Relaxed structures from a DFT study of P on Si's site next to a vacancy of O in HfSiO4 (I41/amd)

They can include metastable forms and reference structures, such as a clean host or a free molecule. Learned potentials proposed many of the starting structures, and made any amorphous part.

A periodic cell (Hf30O119PSi29, charge -3), relaxed in DD-r2SCAN (26.9% exact exchange):
179
Lattice="9.8282 3.2761 8.9057 3.2761 -9.8282 -8.9057 -3.2761 9.8282 -8.9057" pbc="T T T"
O 0.005 1.216 -15.907
O 1.206 -3.28 -14.418
O 1.192 -0.009 -13.783
Hf 3.262 0.002 -13.382
Si 0.016 3.261 -13.371
O 3.282 2.063 -12.961
O 3.268 -2.041 -12.933
O -0.002 2.049 -12.307
O 0.05 4.451 -12.285
Si 3.268 -3.262 -11.872
Si 3.289 3.266 -11.882
O 2.07 0.002 -11.463
O 4.484 -0.006 -11.47
O -2.006 6.215 -11.337
O 2.062 -3.263 -10.795
O 4.476 -3.279 -10.802
O 2.069 3.248 -10.83
O 4.474 3.276 -10.804
Si 3.285 -6.552 -10.413
Si 3.283 -0.009 -10.399
Hf 0.009 3.267 -10.401
Hf 6.637 3.281 -10.361
O 0.003 1.211 -9.974
O 6.557 1.184 -9.966
O 0.085 5.321 -9.956
O 6.517 -1.233 -9.946
O 3.338 -7.755 -9.345
O 3.266 -5.348 -9.326
O 3.294 -1.22 -9.333
O 3.291 1.202 -9.338
O 3.275 5.351 -9.322
Hf 3.264 -3.286 -8.894
Si 0.002 0.009 -8.878
Si 6.548 -0.013 -8.896
Hf 3.298 3.272 -8.932
Si 0.015 6.542 -8.912
O 5.341 -3.294 -8.484
O 1.198 -3.208 -8.453
O 1.227 3.298 -8.523
O 5.334 3.286 -8.462
O 7.755 3.262 -8.382
O 1.242 -0.004 -7.874
O -1.201 6.539 -7.854
O 5.361 -6.543 -7.848
O 5.346 -0.002 -7.829
O 7.752 -0.007 -7.821
O 1.218 6.591 -7.839
Si 0.016 3.317 -7.46
Hf 3.288 -6.589 -7.444
Si 6.551 -3.285 -7.42
Hf 3.263 0.004 -7.431
Si 6.522 3.282 -7.379
Hf 3.281 6.556 -7.417
O 3.291 -4.502 -7.023
O 3.287 -2.085 -6.986
O 9.829 2.039 -7.006
O 3.303 2.088 -7.033
O 3.286 4.499 -7.006
O 6.567 -4.495 -6.358
O 6.555 -2.078 -6.352
O 0.011 2.108 -6.438
O 0.015 4.533 -6.407
O -0.057 8.625 -6.383
O 6.519 2.068 -6.318
O 6.518 4.493 -6.318
Hf 6.571 -6.561 -5.952
Si 3.291 3.282 -5.951
Si 9.819 3.265 -5.972
Si 3.293 -3.312 -5.935
Hf 6.561 -0.002 -5.931
Hf -0.006 6.556 -5.933
Hf 6.559 6.59 -5.926
Hf 0.039 0.116 -5.667
O 2.169 0.078 -5.596
O 4.5 -6.56 -5.53
O 4.536 0.006 -5.512
O 8.622 -0.009 -5.505
O 8.632 6.548 -5.522
O 2.067 6.566 -5.521
O 4.479 6.558 -5.513
O 4.517 -3.312 -4.887
O 8.611 -3.286 -4.867
O 2.094 3.306 -4.885
O 4.489 3.264 -4.87
O 8.616 3.263 -4.881
O 2.046 9.815 -4.887
O 2.118 -3.393 -4.848
Si 3.309 -0.009 -4.47
Hf 0.003 3.242 -4.491
Hf 6.559 -3.284 -4.444
Si 9.83 -0.008 -4.441
Hf 6.554 3.278 -4.441
Si 3.271 6.555 -4.449
O 0.022 1.388 -4.128
O 6.562 7.74 -4.059
O 6.559 -5.353 -4.042
O 6.568 -1.214 -4.024
O 6.566 1.202 -4.012
O 6.551 5.335 -4.018
O -0.006 5.39 -4.049
O 9.807 -5.332 -3.387
O 3.392 -1.235 -3.424
O 9.819 -1.206 -3.366
P 0.411 -1.035 -3.411
O 3.271 1.189 -3.388
O 9.827 1.204 -3.378
O 3.285 5.344 -3.385
O 3.247 7.752 -3.375
Hf 3.267 -3.308 -2.974
Hf 9.85 -3.286 -2.958
Si 6.548 -0.01 -2.952
Hf 3.259 3.267 -2.984
Hf 9.827 3.271 -2.967
Si 6.555 6.558 -2.969
Hf 3.291 9.833 -2.959
O 5.354 -3.288 -2.557
O 1.228 3.343 -2.551
O 5.34 3.266 -2.552
O 7.765 -3.266 -2.546
O 11.882 -3.226 -2.534
O 7.757 3.272 -2.545
O 5.314 9.616 -2.488
O 1.176 -0.314 -2.091
O 5.335 -0.014 -1.892
O 7.754 -0.004 -1.877
O 7.761 6.535 -1.901
O 5.344 6.555 -1.9
Si 6.556 -3.274 -1.484
Hf 3.217 -0.035 -1.539
Si 6.544 3.269 -1.48
Hf 3.273 6.546 -1.484
Si 6.556 9.738 -1.474
Hf 9.822 0.022 -1.448
O 9.809 -4.456 -1.06
O 3.276 -2.098 -1.096
O 3.26 2.055 -1.085
O 9.829 2.087 -1.075
O 3.299 4.475 -1.07
O 9.822 -2.037 -1.031
O 6.558 -2.066 -0.414
O 6.533 2.057 -0.422
O 6.536 4.478 -0.421
O 6.549 10.961 -0.424
O 6.515 8.576 -0.347
Si 9.827 -3.261 0.013
Hf 6.536 0.004 0.016
Si 3.289 3.259 -0.012
Hf 6.555 6.54 0.011
O 2.041 -0.005 0.318
O 4.463 -0.021 0.41
O 4.479 6.54 0.418
O 8.627 6.588 0.389
O 8.619 0.073 0.456
O 8.586 3.273 1.026
O 8.618 -3.274 1.077
O 11.043 -3.296 1.067
O 4.495 3.254 1.061
Si 3.218 -0.007 1.432
Hf 6.592 3.269 1.5
Hf 6.554 9.831 1.482
Si 9.823 0.068 1.551
O 6.566 -1.204 1.908
O 6.535 1.202 1.908
O 6.55 5.345 1.903
O 6.542 7.755 1.921
O 9.832 -1.221 2.504
O 3.231 1.2 2.512
O 9.834 1.234 2.677
Si 6.558 0.001 2.986
Si 6.545 6.549 2.978
O 5.346 3.268 3.399
O 7.742 3.279 3.381
O 7.743 6.579 4.039
O 7.743 0.006 4.071
Si 6.565 3.275 4.475
Hf 9.867 0.058 4.567
O 6.534 2.058 5.528
O 8.529 3.321 7.149
Hf 9.73 3.241 8.7

A periodic cell (Hf30O119PSi29, charge +1), relaxed in r2SCAN:
179
Lattice="9.8719 3.2906 8.956 3.2906 -9.8719 -8.956 -3.2906 9.8719 -8.956" pbc="T T T"
O -0.001 1.213 -16.006
Si -0.001 0.001 -14.924
O 1.216 -3.282 -14.507
O 1.214 0.004 -13.848
Hf 3.286 -0.001 -13.432
Si -0.007 3.293 -13.438
O 3.296 -2.075 -13.015
O 3.292 2.078 -13.012
O -0.003 2.08 -12.357
O -0.002 4.506 -12.361
Si 3.29 -3.29 -11.939
Hf -0.001 0.011 -11.935
Si 3.3 3.292 -11.936
O 2.077 0.003 -11.522
O 4.512 0.012 -11.527
O -2.083 6.58 -11.526
O 2.072 -3.289 -10.865
O 4.506 -3.293 -10.865
O 2.09 3.286 -10.856
O 4.538 3.32 -10.883
Si 3.286 -6.584 -10.454
Si 3.295 0.004 -10.449
Hf 6.58 3.236 -10.378
Hf -0.002 3.294 -10.449
O 6.581 1.195 -10.052
O 6.581 -1.224 -10.046
O -0.011 1.219 -10.02
O 0.001 5.367 -10.033
O 3.293 -7.8 -9.379
O 3.283 -5.369 -9.379
O 3.292 -1.211 -9.374
O 3.302 1.222 -9.376
O 3.287 5.361 -9.38
Hf 3.292 -3.29 -8.957
Si 6.581 -0.022 -8.961
Si 0 6.581 -8.955
Hf 3.276 3.293 -8.947
O 1.211 -3.288 -8.54
O 5.368 -3.296 -8.537
O 1.21 3.29 -8.534
O 5.373 3.28 -8.535
O 7.789 3.28 -8.535
O 5.368 -6.583 -7.872
O 1.211 0.006 -7.869
O 5.368 -0.004 -7.886
O 7.795 -0.004 -7.886
O -1.216 6.582 -7.879
O 1.216 6.579 -7.88
Hf 3.287 -6.582 -7.474
Si 6.583 -3.297 -7.462
Hf 3.291 -0.001 -7.465
Si -0.007 3.289 -7.46
Hf 3.292 6.58 -7.472
Si 6.581 3.281 -7.444
O 3.283 -4.508 -7.051
O 3.287 -2.077 -7.049
O 3.291 2.075 -7.046
O 9.872 2.077 -7.046
O 3.293 4.502 -7.05
O 6.588 -4.51 -6.381
O 6.587 -2.082 -6.384
O -0.01 2.074 -6.38
O 6.581 2.066 -6.379
O -0.009 4.502 -6.381
O 6.581 4.498 -6.381
O 0.004 8.66 -6.383
Hf 6.566 -6.583 -5.95
Si 3.285 -3.293 -5.974
Hf 6.578 -0.005 -5.968
Si 3.294 3.29 -5.969
Hf 0.004 6.583 -5.97
Hf 6.581 6.573 -5.987
Hf 0.011 -0.001 -5.949
O 4.504 -6.582 -5.554
O 2.072 0.001 -5.551
O 4.502 -0.003 -5.554
O 8.656 0.006 -5.553
O 2.079 6.577 -5.556
O 4.509 6.58 -5.569
O 8.656 6.582 -5.568
O 2.072 -3.291 -4.896
O 4.5 -3.293 -4.898
O 8.667 -3.312 -4.877
O 2.078 3.291 -4.894
O 4.507 3.289 -4.891
O 8.657 3.291 -4.892
O 2.081 9.883 -4.889
Hf 6.565 -3.29 -4.48
Si 3.29 0 -4.475
Si 9.871 0.028 -4.483
Hf 0.013 3.294 -4.479
Hf 6.582 3.289 -4.468
Si 3.297 6.577 -4.485
O 6.581 -5.367 -4.06
O 6.587 -1.218 -4.06
O -0.003 1.214 -4.059
O 6.58 1.211 -4.058
O -0.008 5.366 -4.059
O 6.583 5.368 -4.066
O 6.577 7.796 -4.067
O 3.287 -1.215 -3.4
O 9.871 -1.196 -3.404
O 3.286 1.214 -3.397
O 9.871 1.224 -3.392
O 3.297 5.369 -3.401
O 3.296 7.799 -3.412
Hf 3.286 -3.29 -2.984
Hf 9.871 -3.198 -3.017
Si 6.582 -0.002 -2.983
Hf 3.294 3.289 -2.979
Si 6.581 6.582 -2.99
Hf 3.29 9.852 -3.013
O 5.37 -3.29 -2.575
O 7.804 -3.304 -2.577
O 11.939 -3.303 -2.577
O 1.212 3.292 -2.571
O 5.368 3.29 -2.565
O 7.796 3.293 -2.565
O 5.357 9.882 -2.571
O 1.197 -0.003 -1.899
O 5.367 -0.004 -1.906
O 7.799 -0.003 -1.908
O 5.368 6.581 -1.91
O 7.795 6.583 -1.91
Si 6.584 -3.295 -1.498
Hf 3.289 -0.002 -1.491
Hf 9.871 0.022 -1.474
Si 6.582 3.291 -1.49
Hf 3.292 6.57 -1.491
Si 6.574 9.875 -1.494
O 9.871 -4.526 -1.197
O 3.289 -2.076 -1.076
O 9.871 -2.088 -1.099
O 3.298 2.074 -1.065
O 9.861 2.085 -1.06
O 3.301 4.499 -1.065
O 6.588 -2.08 -0.422
O 6.583 2.078 -0.411
O 6.581 4.502 -0.41
O 6.577 8.661 -0.416
O 6.568 11.094 -0.421
Si 9.871 -3.333 -0.05
Hf 0.012 0.003 0.008
Hf 6.579 -0.003 -0.002
Si 3.297 3.286 0.015
Si 9.863 3.299 0.018
Hf 6.58 6.583 -0.006
O 2.078 0.001 0.422
O 4.507 -0.001 0.419
O 8.657 0.002 0.416
O 4.507 6.578 0.418
O 8.653 6.582 0.418
O 8.66 -3.339 1.033
O 11.082 -3.339 1.033
O 4.506 3.287 1.109
O 8.654 3.292 1.111
Si 3.295 0.002 1.497
Si 9.87 -0.001 1.495
Hf 6.579 3.284 1.489
Hf 6.582 9.872 1.491
O 6.586 -1.211 1.91
O 6.581 1.222 1.91
O 6.58 5.354 1.916
O 6.58 7.792 1.918
O 9.869 -1.225 2.557
O 3.297 1.217 2.576
O 9.865 1.212 2.576
Si 6.582 0.008 2.982
Si 6.58 6.57 2.982
O 5.409 3.291 3.472
O 7.75 3.291 3.473
O 7.792 0.011 4.066
O 7.783 6.56 4.079
Hf 9.874 -0.004 4.479
P 6.58 3.475 4.549
O 9.867 2.077 4.9
O 6.58 2.204 5.514
Si 9.859 3.292 5.976
O 8.621 3.321 7.029

A periodic cell (Hf30O119PSi29, charge -1), relaxed in r2SCAN:
179
Lattice="9.8719 3.2906 8.956 3.2906 -9.8719 -8.956 -3.2906 9.8719 -8.956" pbc="T T T"
Hf 0.002 -0.002 -17.858
O -0.002 1.223 -15.979
Si -0.003 0.015 -14.89
O 1.208 -3.293 -14.493
O 1.215 0.021 -13.822
Hf 3.289 -0.01 -13.424
Si 0.009 3.277 -13.443
O 3.282 -2.073 -12.996
O 3.304 2.07 -13.021
O 0.001 2.07 -12.359
O 0.03 4.49 -12.37
Si 3.279 -3.308 -11.938
Si 3.309 3.283 -11.945
O -2.041 6.412 -11.566
O 2.072 -0.001 -11.51
O 4.5 -0.005 -11.521
O 4.494 -3.307 -10.856
O 2.092 3.281 -10.875
O 4.523 3.277 -10.867
O 2.068 -3.296 -10.845
Si 3.289 -6.612 -10.464
Hf 0.007 3.296 -10.467
Hf 6.611 3.274 -10.461
Si 3.29 -0.009 -10.441
O 6.541 -1.237 -10.024
O -0.003 1.226 -10.02
O 6.607 1.191 -10.031
O 0.036 5.363 -10.038
O 3.291 -7.821 -9.378
O 3.281 -5.391 -9.378
O 3.294 -1.225 -9.368
O 3.295 1.209 -9.372
O 3.308 5.364 -9.377
Hf 3.286 -3.304 -8.954
Hf 3.298 3.283 -8.965
Si 0.001 6.57 -8.951
Si -0.002 0.014 -8.931
Si 6.574 -0.021 -8.949
O 1.223 3.328 -8.575
O 5.362 -3.315 -8.537
O 1.209 -3.235 -8.494
O 5.375 3.269 -8.544
O 7.8 3.305 -8.536
O 5.367 -6.59 -7.885
O 1.226 0.004 -7.88
O 5.354 0 -7.877
O 7.773 -0.028 -7.857
O -1.199 6.563 -7.861
O 1.228 6.591 -7.891
Hf 3.296 -6.585 -7.474
Si 6.582 -3.298 -7.467
Hf 3.275 -0.013 -7.457
Si -0.003 3.348 -7.515
Si 6.581 3.278 -7.463
Hf 3.287 6.577 -7.468
O 3.282 2.068 -7.051
O 3.306 4.498 -7.055
O 3.29 -4.517 -7.05
O 3.315 -2.089 -7.047
O 9.867 2.087 -6.984
O -0.012 2.101 -6.507
O 6.589 -4.514 -6.393
O 6.568 -2.087 -6.384
O 6.593 2.067 -6.384
O 0.01 4.526 -6.414
O 6.577 4.492 -6.388
O -0.01 8.653 -6.377
Hf 6.594 -6.588 -5.974
Si 3.298 -3.302 -5.973
Hf 6.578 -0.011 -5.968
Si 3.295 3.284 -5.977
Hf -0.01 6.562 -5.95
Hf 6.58 6.556 -5.993
Hf -0.003 0.133 -5.862
O 4.513 -6.591 -5.561
O 2.077 6.572 -5.564
O 4.504 6.571 -5.558
O 8.659 6.574 -5.556
O 2.078 -0.058 -5.543
O 4.503 0 -5.542
O 8.644 -0.009 -5.533
O 2.077 -3.304 -4.907
O 4.511 -3.311 -4.896
O 8.653 -3.287 -4.906
O 2.087 3.292 -4.904
O 4.511 3.271 -4.902
O 8.651 3.308 -4.867
O 2.073 9.859 -4.895
Hf 6.587 -3.297 -4.476
Si 3.284 -0.018 -4.469
Si 9.864 -0.001 -4.465
Hf -0.002 3.186 -4.501
Hf 6.576 3.273 -4.465
Si 3.284 6.562 -4.485
O -0.001 1.258 -4.219
O 6.593 -5.372 -4.062
O 6.571 5.343 -4.064
O -0.008 5.368 -4.061
O 6.576 7.741 -4.119
O 6.581 -1.223 -4.05
O 6.579 1.205 -4.047
O 9.882 -5.378 -3.396
O 3.298 -1.237 -3.399
O 9.862 -1.21 -3.382
O 3.282 1.195 -3.392
O 9.865 1.217 -3.386
O 3.294 5.351 -3.407
O 3.262 7.774 -3.408
Hf 3.293 -3.317 -2.986
Hf 9.889 -3.291 -2.997
Si 6.577 -0.01 -2.972
Hf 3.274 3.274 -2.993
Hf 9.866 3.292 -2.959
Si 6.574 6.562 -2.998
Hf 3.289 9.842 -2.988
O 5.381 -3.292 -2.567
O 7.811 -3.295 -2.57
O 11.938 -3.3 -2.566
O 1.222 3.279 -2.565
O 5.357 3.286 -2.568
O 7.787 3.293 -2.555
O 5.33 9.7 -2.609
O 1.186 -0.175 -1.919
O 5.358 -0.015 -1.901
O 7.79 0.003 -1.889
O 5.357 6.595 -1.93
O 7.796 6.592 -1.941
Si 6.579 10.099 -1.572
Si 6.596 -3.29 -1.493
Hf 3.266 -0.019 -1.501
Hf 9.868 0.014 -1.465
Si 6.568 3.314 -1.482
Hf 3.28 6.569 -1.496
O 9.887 -4.512 -1.079
O 3.263 -2.09 -1.075
O 9.871 -2.065 -1.057
O 3.28 2.058 -1.074
O 9.87 2.091 -1.064
O 3.293 4.493 -1.078
O 6.576 8.756 -0.469
O 6.6 -2.074 -0.416
O 6.564 2.091 -0.413
O 6.569 4.541 -0.426
O 6.578 11.087 -0.229
Si 9.876 -3.296 -0.005
Hf 6.575 0.011 0.01
Si 3.292 3.278 -0.004
Hf 6.578 6.683 -0.043
O 2.074 0.014 0.425
O 4.499 -0.02 0.417
O 4.501 6.593 0.406
O 8.654 6.647 0.368
O 8.658 0.064 0.462
O 8.663 -3.302 1.075
O 11.088 -3.303 1.076
O 4.504 3.283 1.076
O 8.642 3.296 1.074
Si 3.292 -0.008 1.499
Hf 6.594 3.309 1.489
Hf 6.579 9.868 1.489
Si 9.869 0.074 1.551
O 6.583 -1.216 1.907
O 6.553 1.215 1.908
O 6.591 5.369 1.903
O 6.57 7.794 1.885
O 9.87 -1.205 2.565
O 3.297 1.21 2.571
O 9.872 1.236 2.712
Si 6.574 0.001 2.981
Si 6.577 6.583 2.969
O 7.795 3.237 3.411
O 5.371 3.299 3.409
O 7.795 -0.007 4.049
O 7.782 6.602 4.05
Hf 9.871 -0.113 4.479
Si 6.59 3.279 4.485
O 6.578 2.058 5.556
P 9.872 2.299 6.244
O 8.687 3.118 7.035

A periodic cell (Hf30O119PSi29, charge -3), relaxed in r2SCAN:
179
Lattice="9.8719 3.2906 8.956 3.2906 -9.8719 -8.956 -3.2906 9.8719 -8.956" pbc="T T T"
O 0.005 1.224 -16
O 1.214 -3.295 -14.502
O 1.199 -0.009 -13.859
Hf 3.276 0.002 -13.458
Si 0.016 3.275 -13.446
O 3.283 -2.048 -13.007
O 3.296 2.069 -13.036
O -0.002 2.056 -12.375
O 0.051 4.472 -12.353
Si 3.283 -3.276 -11.939
Si 3.304 3.28 -11.948
O 2.077 0.003 -11.53
O 4.506 -0.005 -11.537
O -2.011 6.251 -11.405
O 2.069 -3.278 -10.853
O 4.498 -3.295 -10.861
O 2.076 3.262 -10.889
O 4.497 3.29 -10.864
Si 3.299 -6.581 -10.472
Si 3.298 -0.009 -10.457
Hf 0.009 3.28 -10.459
Hf 6.669 3.295 -10.419
O 6.547 -1.241 -10.005
O 0.002 1.217 -10.033
O 6.586 1.192 -10.023
O 0.085 5.341 -10.013
O 3.351 -7.793 -9.399
O 3.28 -5.37 -9.376
O 3.309 -1.228 -9.385
O 3.307 1.209 -9.389
O 3.29 5.372 -9.373
Hf 3.313 3.286 -8.983
Si 0.016 6.571 -8.962
Hf 3.278 -3.301 -8.944
Si 0.002 0.008 -8.929
Si 6.577 -0.014 -8.947
O 1.234 3.31 -8.572
O 5.363 -3.309 -8.534
O 1.205 -3.22 -8.502
O 5.356 3.301 -8.512
O 7.791 3.279 -8.434
O 5.381 -6.572 -7.891
O 1.25 -0.006 -7.919
O 5.368 -0.002 -7.871
O 7.789 -0.008 -7.864
O -1.208 6.569 -7.897
O 1.225 6.62 -7.881
Hf 3.302 -6.618 -7.485
Si 6.58 -3.3 -7.462
Hf 3.276 0.004 -7.473
Si 0.016 3.33 -7.501
Hf 3.296 6.585 -7.459
Si 6.551 3.297 -7.422
O 3.302 -4.524 -7.062
O 3.318 2.095 -7.074
O 3.302 -2.092 -7.028
O 9.871 2.047 -7.047
O 3.3 4.521 -7.048
O 0.012 2.114 -6.468
O 6.596 -4.518 -6.393
O 6.585 -2.086 -6.387
O 6.55 2.074 -6.353
O 6.548 4.515 -6.353
O 0.015 4.555 -6.441
O -0.058 8.66 -6.417
Hf 6.6 -6.591 -5.986
Si 3.307 -3.325 -5.967
Hf 6.59 -0.002 -5.965
Si 3.306 3.296 -5.985
Si 9.863 3.28 -6.005
Hf -0.006 6.584 -5.966
Hf 6.589 6.619 -5.96
Hf 0.038 0.115 -5.691
O 4.521 -6.589 -5.563
O 2.176 0.077 -5.629
O 2.075 6.595 -5.553
O 8.668 6.576 -5.555
O 4.558 0.005 -5.544
O 8.658 -0.009 -5.538
O 4.501 6.587 -5.546
O 2.124 -3.402 -4.871
O 4.539 -3.327 -4.912
O 8.648 -3.301 -4.893
O 2.101 3.32 -4.911
O 4.511 3.278 -4.896
O 8.652 3.278 -4.907
O 2.053 9.86 -4.914
Hf 6.589 -3.299 -4.47
Si 3.324 -0.009 -4.495
Si 9.873 -0.009 -4.466
Hf 0.004 3.256 -4.518
Hf 6.583 3.292 -4.467
Si 3.286 6.584 -4.474
O 6.588 -5.375 -4.066
O 0.022 1.393 -4.144
O -0.007 5.411 -4.074
O 6.592 7.778 -4.084
O 6.598 -1.222 -4.049
O 6.595 1.209 -4.037
O 6.58 5.358 -4.042
O 9.854 -5.354 -3.403
O 3.402 -1.244 -3.442
O 9.863 -1.214 -3.384
P 0.4 -1.031 -3.433
O 3.285 1.196 -3.405
O 9.871 1.212 -3.396
O 3.3 5.366 -3.403
O 3.261 7.789 -3.392
Hf 3.285 -3.324 -2.99
Hf 9.894 -3.3 -2.975
Si 6.576 -0.01 -2.969
Hf 3.274 3.281 -3
Hf 9.871 3.285 -2.984
Si 6.584 6.588 -2.986
Hf 3.304 9.877 -2.975
O 5.377 -3.303 -2.573
O 7.803 -3.281 -2.562
O 11.933 -3.24 -2.55
O 5.361 3.28 -2.569
O 7.793 3.287 -2.561
O 1.235 3.357 -2.568
O 5.336 9.664 -2.505
O 1.182 -0.313 -2.103
O 5.356 -0.015 -1.902
O 7.79 -0.004 -1.886
O 5.366 6.586 -1.909
O 7.798 6.566 -1.91
Si 6.587 -3.289 -1.492
Hf 3.229 -0.035 -1.548
Hf 9.865 0.022 -1.456
Si 6.573 3.284 -1.489
Hf 3.288 6.575 -1.492
Si 6.586 9.786 -1.483
O 9.855 -4.479 -1.068
O 3.294 -2.106 -1.104
O 3.274 2.062 -1.094
O 9.872 2.093 -1.083
O 3.314 4.497 -1.078
O 9.866 -2.044 -1.038
O 6.589 -2.073 -0.415
O 6.56 2.064 -0.423
O 6.564 4.501 -0.423
O 6.577 11.015 -0.423
O 6.546 8.615 -0.35
Si 9.871 -3.277 0.013
Hf 6.565 0.005 0.016
Si 3.303 3.273 -0.012
Hf 6.585 6.57 0.011
O 2.048 -0.007 0.316
O 4.486 -0.021 0.412
O 4.501 6.57 0.418
O 8.663 6.615 0.391
O 8.655 0.075 0.457
O 8.62 3.286 1.031
O 8.654 -3.292 1.084
O 11.095 -3.313 1.075
O 4.516 3.268 1.069
Si 3.232 -0.007 1.44
Hf 6.621 3.284 1.507
Hf 6.583 9.875 1.491
Si 9.866 0.068 1.561
O 6.596 -1.211 1.918
O 6.564 1.21 1.917
O 6.579 5.367 1.911
O 6.572 7.792 1.929
O 9.876 -1.231 2.517
O 3.244 1.207 2.527
O 9.877 1.24 2.696
Si 6.587 0.002 3.003
Si 6.575 6.578 2.994
O 5.366 3.282 3.418
O 7.778 3.294 3.398
O 7.779 0.008 4.097
O 7.78 6.607 4.063
Si 6.594 3.289 4.5
Hf 9.909 0.059 4.592
O 6.567 2.066 5.561
O 8.572 3.328 7.185
Hf 9.773 3.257 8.754
